Relaxed crystal structures

In9B (P63/mmc), relaxed in r2SCAN:
{"group": "P6_3/mmc", "cell": {"a": 13.967, "c": 3.146}, "sites": [["In", "6h", 0.1179, 0.2358, 0.25], ["In", "12j", 0.4497, 0.1157, 0.25], ["B", "2a", 0, 0, 0]]}

In9B (P-3m1), relaxed in r2SCAN:
{"group": "P-3m1", "cell": {"a": 3.328, "c": 203.831}, "sites": [["B", "2c", 0, 0, 0.0042], ["B", "6i", 0.5, 0.5, 0.0087], ["In", "2c", 0, 0, 0.0243], ["In", "2d", "1/3", "2/3", 0.0378], ["In", "2d", "2/3", "1/3", 0.0509], ["In", "2c", 0, 0, 0.0643], ["In", "2d", "1/3", "2/3", 0.0778], ["In", "2d", "2/3", "1/3", 0.0912], ["In", "2c", 0, 0, 0.1046], ["In", "2d", "1/3", "2/3", 0.118], ["In", "2d", "2/3", "1/3", 0.1314], ["In", "2c", 0, 0, 0.1448], ["In", "2d", "1/3", "2/3", 0.1582], ["In", "2d", "2/3", "1/3", 0.1716], ["In", "2c", 0, 0, 0.1851], ["In", "2d", "1/3", "2/3", 0.1985], ["In", "2d", "2/3", "1/3", 0.2119], ["In", "2c", 0, 0, 0.2253], ["In", "2d", "1/3", "2/3", 0.2387], ["In", "2d", "2/3", "1/3", 0.2521], ["In", "2c", 0, 0, 0.2655], ["In", "2d", "1/3", "2/3", 0.2789], ["In", "2d", "2/3", "1/3", 0.2923], ["In", "2c", 0, 0, 0.3057], ["In", "2d", "1/3", "2/3", 0.3191], ["In", "2d", "2/3", "1/3", 0.3325], ["In", "2c", 0, 0, 0.3459], ["In", "2d", "1/3", "2/3", 0.3593], ["In", "2d", "2/3", "1/3", 0.3727], ["In", "2c", 0, 0, 0.3861], ["In", "2d", "1/3", "2/3", 0.3995], ["In", "2d", "2/3", "1/3", 0.4128], ["In", "2c", 0, 0, 0.4262], ["In", "2d", "1/3", "2/3", 0.4396], ["In", "2d", "2/3", "1/3", 0.4531], ["In", "2c", 0, 0, 0.4664], ["In", "2d", "1/3", "2/3", 0.4798], ["In", "2d", "2/3", "1/3", 0.4933]]}

In9B (Pmmn), relaxed in r2SCAN:
{"group": "Pmmn", "origin": 1, "cell": {"a": 4.615, "b": 3.291, "c": 129.242}, "sites": [["B", "4e", 0, 0.2514, 0.0085], ["B", "4f", 0.3163, 0, 0.003], ["In", "2a", 0.5, 0.5, 0.028], ["In", "2a", 0, 0, 0.0409], ["In", "2a", 0.5, 0.5, 0.0542], ["In", "2a", 0, 0, 0.067], ["In", "2a", 0.5, 0.5, 0.0802], ["In", "2a", 0, 0, 0.0937], ["In", "2a", 0.5, 0.5, 0.1071], ["In", "2a", 0, 0, 0.1203], ["In", "2a", 0.5, 0.5, 0.1336], ["In", "2a", 0, 0, 0.147], ["In", "2a", 0.5, 0.5, 0.1603], ["In", "2a", 0, 0, 0.1736], ["In", "2a", 0.5, 0.5, 0.1869], ["In", "2a", 0, 0, 0.2003], ["In", "2a", 0.5, 0.5, 0.2136], ["In", "2a", 0, 0, 0.227], ["In", "2a", 0.5, 0.5, 0.2402], ["In", "2a", 0, 0, 0.2535], ["In", "2a", 0.5, 0.5, 0.2669], ["In", "2a", 0, 0, 0.2802], ["In", "2a", 0.5, 0.5, 0.2935], ["In", "2a", 0, 0, 0.3068], ["In", "2a", 0.5, 0.5, 0.3202], ["In", "2a", 0, 0, 0.3335], ["In", "2a", 0.5, 0.5, 0.3468], ["In", "2a", 0, 0, 0.3601], ["In", "2a", 0.5, 0.5, 0.3735], ["In", "2a", 0, 0, 0.3868], ["In", "2a", 0.5, 0.5, 0.4001], ["In", "2a", 0, 0, 0.4134], ["In", "2a", 0.5, 0.5, 0.4267], ["In", "2a", 0, 0, 0.4401], ["In", "2a", 0.5, 0.5, 0.4534], ["In", "2a", 0, 0, 0.4667], ["In", "2a", 0.5, 0.5, 0.48], ["In", "2a", 0, 0, 0.4933]]}

In9B (P-1), relaxed in r2SCAN:
{"group": "P-1", "cell": {"a": 4.536, "b": 5.919, "c": 78.913, "alpha": 89.49, "beta": 90.04, "gamma": 70.16}, "sites": [["B", "2i", 0.4159, 0.8979, -0.0039], ["B", "2i", 0.8065, 0.7975, 0.0012], ["B", "2i", 0.415, 0.3963, -0.0029], ["B", "2i", 0.8075, 0.2976, 0.0013], ["In", "2i", 0.2326, -0.2319, 0.0491], ["In", "2i", 0.9075, 0.4859, 0.0301], ["In", "2i", 0.5755, 0.0925, 0.0361], ["In", "2i", 0.0326, 0.6763, 0.0883], ["In", "2i", 0.7405, 0.3643, 0.0679], ["In", "2i", 0.3853, 0.0411, 0.08], ["In", "2i", 0.5974, 0.3511, 0.1084], ["In", "2i", 1.2375, -0.017, 0.1181], ["In", "2i", 0.8765, 0.6501, 0.131], ["In", "2i", 0.4626, 0.2843, 0.1471], ["In", "2i", 0.1029, -0.059, 0.159], ["In", "2i", 0.7374, 0.5846, 0.171], ["In", "2i", 0.3392, 0.2432, 0.1871], ["In", "2i", -0.0276, 0.8861, 0.1986], ["In", "2i", 0.5985, 0.543, 0.2121], ["In", "2i", 0.2109, 0.189, 0.2265], ["In", "2i", -0.1574, 0.8406, 0.239], ["In", "2i", 1.0833, 0.1404, 0.2665], ["In", "2i", 0.7116, 0.788, 0.2791], ["In", "2i", 0.4661, 0.4891, 0.2523], ["In", "2i", -0.0444, 0.087, 0.3063], ["In", "2i", 0.5824, 0.7365, 0.3194], ["In", "2i", 0.3345, 0.4388, 0.2927], ["In", "2i", -0.172, 1.035, 0.3463], ["In", "2i", 1.2056, 0.3855, 0.3328], ["In", "2i", 0.6988, -0.0168, 0.3864], ["In", "2i", 0.4526, 0.6843, 0.3596], ["In", "2i", 0.0767, 0.3337, 0.3729], ["In", "2i", 0.5701, 0.9307, 0.4265], ["In", "2i", 0.3227, 0.6321, 0.3998], ["In", "2i", -0.0522, 0.2816, 0.413], ["In", "2i", 1.1943, 0.5797, 0.4399], ["In", "2i", 0.8184, 0.2285, 0.4531], ["In", "2i", 0.4407, 0.8777, 0.4667], ["In", "2i", 1.0645, 0.5264, 0.4799], ["In", "2i", 0.6886, 0.1757, 0.4933]]}

In9B (P-1), relaxed in r2SCAN:
{"group": "P-1", "cell": {"a": 25.525, "b": 3.194, "c": 26.262, "alpha": 91.11, "beta": 69.87, "gamma": 85.99}, "sites": [["B", "2i", 0.0089, 0.1423, 0.0381], ["B", "2i", 0.0171, 0.635, 0.0173], ["B", "2i", 0.0736, 0.3542, 0.0299], ["B", "2i", 0.0791, 0.8488, 0.0196], ["In", "2i", 0.1461, 0.9142, -0.0757], ["In", "2i", 0.2231, 0.5402, 0.0293], ["In", "2i", 0.333, 0.9251, 0.0364], ["In", "2i", 0.4305, 0.3418, 0.0592], ["In", "2i", 0.5364, 0.772, 0.0667], ["In", "2i", 0.6396, 0.2051, 0.0853], ["In", "2i", 0.7462, 0.6576, 0.09], ["In", "2i", 0.9414, 0.1235, 0.1306], ["In", "2i", 0.059, 0.5738, 0.1311], ["In", "2i", 0.165, 0.0321, 0.1399], ["In", "2i", 0.2737, 0.451, 0.1471], ["In", "2i", 0.3768, 0.4612, 0.1834], ["In", "2i", 0.4832, 0.8804, 0.1906], ["In", "2i", 0.5865, 0.2854, 0.2073], ["In", "2i", 0.6966, 0.7184, 0.2114], ["In", "2i", 0.8098, 0.1721, 0.2088], ["In", "2i", 0.9106, 0.6518, 0.2415], ["In", "2i", 0.0202, 0.6678, 0.2628], ["In", "2i", 0.1311, 1.1113, 0.262], ["In", "2i", 0.2391, 0.5495, 0.2714], ["In", "2i", 0.3398, 0.9504, 0.2987], ["In", "2i", 0.4497, 0.345, 0.3072], ["In", "2i", 0.5594, 0.7536, 0.3196], ["In", "2i", 0.6713, 0.2069, 0.3244], ["In", "2i", 0.7814, 0.6615, 0.3248], ["In", "2i", 0.8776, 0.7219, 0.369], ["In", "2i", 0.984, 1.1769, 0.3769], ["In", "2i", 0.0956, 0.6241, 0.3757], ["In", "2i", 0.2086, 0.6379, 0.3946], ["In", "2i", 0.3055, 0.0626, 0.4234], ["In", "2i", 0.4136, 0.4787, 0.4301], ["In", "2i", 0.5214, -0.1129, 0.4403], ["In", "2i", 0.6303, 0.3461, 0.4471], ["In", "2i", 0.7386, -0.2001, 0.4501], ["In", "2i", 0.837, 0.8418, 0.4934], ["In", "2i", 0.9446, 0.2817, 0.4995]]}

In9B (P-1), relaxed in r2SCAN:
{"group": "P-1", "cell": {"a": 6.078, "b": 3.147, "c": 107.792, "alpha": 90.88, "beta": 89.31, "gamma": 104.49}, "sites": [["B", "2i", 0.1197, -0.0693, 0.0029], ["B", "2i", 0.1298, 0.4359, -0.0037], ["B", "2i", 0.3567, 0.277, 0.0082], ["B", "2i", 0.3886, 0.7783, 0.0015], ["In", "2i", 0.2968, 0.2984, 0.0302], ["In", "2i", 0.8263, 0.55, 0.0271], ["In", "2i", 0.1758, -0.2448, 0.0554], ["In", "2i", 0.6576, 0.4897, 0.0545], ["In", "2i", 0.5771, -0.0322, 0.0801], ["In", "2i", 1.0513, 0.6944, 0.0836], ["In", "2i", 0.4369, -0.0973, 0.1079], ["In", "2i", -0.0902, 0.6289, 0.1112], ["In", "2i", 0.8329, 0.1159, 0.1368], ["In", "2i", 0.3129, 0.844, 0.136], ["In", "2i", 0.6925, 0.0578, 0.1643], ["In", "2i", 0.2157, 0.3245, 0.162], ["In", "2i", 0.1016, 0.2856, 0.1902], ["In", "2i", 0.6222, 0.5531, 0.1902], ["In", "2i", 0.4992, 0.5107, 0.2179], ["In", "2i", 1.0217, 0.7784, 0.2163], ["In", "2i", 0.4262, 0.0037, 0.2438], ["In", "2i", 0.9048, 0.7354, 0.2443], ["In", "2i", 0.8296, 0.2282, 0.2703], ["In", "2i", 0.3075, 0.9608, 0.2717], ["In", "2i", 0.7122, 0.1842, 0.2983], ["In", "2i", 0.2337, 0.4526, 0.2976], ["In", "2i", 1.1143, 0.4097, 0.3255], ["In", "2i", 0.6362, 0.6764, 0.3243], ["In", "2i", 0.0415, -0.0969, 0.3514], ["In", "2i", 0.5199, 0.6343, 0.3522], ["In", "2i", 0.445, 0.1264, 0.3782], ["In", "2i", 0.9231, 0.8585, 0.3793], ["In", "2i", 0.3279, 0.0827, 0.4062], ["In", "2i", 0.8495, 0.3512, 0.4053], ["In", "2i", 0.7299, 0.3063, 0.4331], ["In", "2i", 0.2517, 0.5744, 0.4321], ["In", "2i", 0.6557, -0.2015, 0.4591], ["In", "2i", 0.1341, 0.5303, 0.4601], ["In", "2i", 1.0592, 0.0222, 0.486], ["In", "2i", 0.5374, 0.7539, 0.487]]}

In9B (C2/m), relaxed in r2SCAN:
{"group": "C2/m", "cell": {"a": 5.625, "b": 3.384, "c": 204.524, "beta": 89.54}, "sites": [["B", "4i", -0.0008, 0, 0.0043], ["B", "4i", 0.4975, 0, 0.0109], ["B", "8j", 0.2482, 0.2499, 0.008], ["In", "4i", 0.4955, 0, 0.0231], ["In", "4i", 0.8198, 0, 0.0363], ["In", "4i", 0.1464, 0, 0.0497], ["In", "4i", 0.4517, 0, 0.0633], ["In", "4i", 0.7816, 0, 0.0768], ["In", "4i", 0.1206, 0, 0.0902], ["In", "4i", 0.4621, 0, 0.1036], ["In", "4i", 0.8021, 0, 0.1171], ["In", "4i", 0.1465, 0, 0.1305], ["In", "4i", 0.4878, 0, 0.144], ["In", "4i", 0.8292, 0, 0.1574], ["In", "4i", 0.1706, 0, 0.1709], ["In", "4i", 0.5115, 0, 0.1843], ["In", "4i", 0.8514, 0, 0.1977], ["In", "4i", 0.1935, 0, 0.2112], ["In", "4i", 0.5342, 0, 0.2246], ["In", "4i", 0.8755, 0, 0.2381], ["In", "4i", 0.2158, 0, 0.2515], ["In", "4i", 0.5566, 0, 0.2649], ["In", "4i", 0.897, 0, 0.2784], ["In", "4i", 0.2373, 0, 0.2918], ["In", "4i", 0.5774, 0, 0.3052], ["In", "4i", 0.9174, 0, 0.3187], ["In", "4i", 0.2572, 0, 0.3321], ["In", "4i", 0.5969, 0, 0.3455], ["In", "4i", 0.9364, 0, 0.359], ["In", "4i", 0.2761, 0, 0.3724], ["In", "4i", 0.6155, 0, 0.3858], ["In", "4i", 0.9548, 0, 0.3993], ["In", "4i", 0.2942, 0, 0.4127], ["In", "4i", 0.6336, 0, 0.4261], ["In", "4i", 0.9732, 0, 0.4396], ["In", "4i", 0.3123, 0, 0.453], ["In", "4i", 0.6515, 0, 0.4664], ["In", "4i", 0.9909, 0, 0.4799], ["In", "4i", 0.3303, 0, 0.4933]]}

In9B (P21/m), relaxed in r2SCAN:
{"group": "P2_1/m", "cell": {"a": 3.314, "b": 4.545, "c": 130.809, "beta": 87.3}, "sites": [["B", "2e", -0.0186, 0.75, 0.0087], ["B", "2e", 0.4827, 0.75, 0.0081], ["B", "4f", 0.7444, 0.0663, 0.0029], ["In", "2e", 0.0377, 0.75, 0.0286], ["In", "2e", 0.5014, 0.25, 0.0394], ["In", "2e", -0.4833, 0.75, 0.0556], ["In", "2e", 0.9888, 0.25, 0.0682], ["In", "2e", 0.4502, 0.75, 0.0816], ["In", "2e", 0.9111, 0.25, 0.0944], ["In", "2e", 0.3367, 0.75, 0.1078], ["In", "2e", 0.7583, 0.25, 0.121], ["In", "2e", 0.1367, 0.75, 0.1347], ["In", "2e", 0.5541, 0.25, 0.1478], ["In", "2e", -0.0218, 0.75, 0.1612], ["In", "2e", 0.4257, 0.25, 0.1744], ["In", "2e", -0.1108, 0.75, 0.1877], ["In", "2e", 0.376, 0.25, 0.2009], ["In", "2e", -0.1116, 0.75, 0.2142], ["In", "2e", 0.4208, 0.25, 0.2274], ["In", "2e", -0.0293, 0.75, 0.2408], ["In", "2e", 0.5144, 0.25, 0.2541], ["In", "2e", 0.0523, 0.75, 0.2675], ["In", "2e", 0.5785, 0.25, 0.2807], ["In", "2e", 0.1018, 0.75, 0.294], ["In", "2e", 0.6257, 0.25, 0.3072], ["In", "2e", 0.1566, 0.75, 0.3205], ["In", "2e", 0.6963, 0.25, 0.3338], ["In", "2e", 0.244, 0.75, 0.3472], ["In", "2e", 0.7881, 0.25, 0.3605], ["In", "2e", 0.3175, 0.75, 0.3738], ["In", "2e", 0.8267, 0.25, 0.3871], ["In", "2e", 0.3142, 0.75, 0.4003], ["In", "2e", 0.7785, 0.25, 0.4136], ["In", "2e", 0.2185, 0.75, 0.4268], ["In", "2e", 0.6363, 0.25, 0.4401], ["In", "2e", 0.0425, 0.75, 0.4535], ["In", "2e", 0.4474, 0.25, 0.4668], ["In", "2e", -0.1378, 0.75, 0.4801], ["In", "2e", 0.2859, 0.25, 0.4934]]}

In9B (P-31m), relaxed in r2SCAN:
{"group": "P-31m", "cell": {"a": 5.866, "c": 8.274}, "sites": [["B", "1a", 0, 0, 0], ["In", "6k", 0.3382, 0, 0.1731], ["In", "1b", 0, 0, 0.5], ["In", "2d", "1/3", "2/3", 0.5]]}
